Crystal record: MgAsPN4 (Cc)

MgAsPN4 was modelled from CaP2N4 (Cc; itself a constructed crystal) by replacing 50% of the P by As in an ordered pattern, then replacing Ca by Mg.

Method
Our DFT code relaxed the cell in r2SCAN, with our DFT code's soft PAW datasets, plane waves to 500 eV, Gaussian smearing of 0.02 eV. That geometry also served for the hybrid HSE06 (VASP). A copy was also relaxed with PBEsol (our DFT code).

Computing times, on virtual CPUs of a shared AMD EPYC server
Method | k-points | One run
r2SCAN (our DFT code) | 5×5×6 | 1.8 min on 1 CPU
PBEsol (our DFT code) | 5×5×6 | 60 s on 1 CPU
SCAN (VASP) | 5×5×6 | not given
HSE06 (VASP) | 3×3×4 | not given
r2SCAN50+SOC (our DFT code) | 3×3×4 | 11 min on 4 CPUs
One run is the wall time to compute the 14-atom cell from scratch, at fixed geometry with those k-points, plus any analysis of its bands, orbitals and charges, which differs between methods.

The cell's proportions changed by 30% as it relaxed. The formation energy's elemental references include orthorhombic P.

Properties
Method | Band gap (eV) | Formation energy (eV/atom) | Volume per atom (Å³) | Mean static permittivity
r2SCAN | 3.19 | −0.331 | 12.47 | 9.5
HSE06 | 4.12 | n/a | n/a | n/a
PBEsol | 2.70 | −0.297 | 12.49 | 9.9

In r2SCAN the gap is indirect; the valence edge is mainly N p. r2SCAN50 typically makes a semiconductor's gap 2.2 eV too wide. The hybrid r2SCAN50+SOC in our DFT code disagrees on the band gap, giving 7.02 eV.

Stability
At 0 K, r2SCAN finds no imaginary vibration at the zone centre.

Structure
The crystal is monoclinic (Cc). Its primitive cell in POSCAR format:
MgAsPN4
1.0
3.8977 -6.2963 -0.0855
3.8977 6.2963 -0.0855
-3.9007 0 3.6416
N P As Mg
8 2 2 2
Direct
0.7767 0.2007 0.5677
0.2007 0.7767 0.0677
0.7092 0.6848 0.1243
0.6848 0.7092 0.6243
0.22 0.3278 0.8956
0.3278 0.22 0.3956
0.2345 0.5214 0.5405
0.5214 0.2345 0.0405
0.5437 0.4957 0.1851
0.4957 0.5437 0.6851
0.1131 0.475 0.7655
0.475 0.1131 0.2655
0.9417 0.137 0.9306
0.137 0.9417 0.4306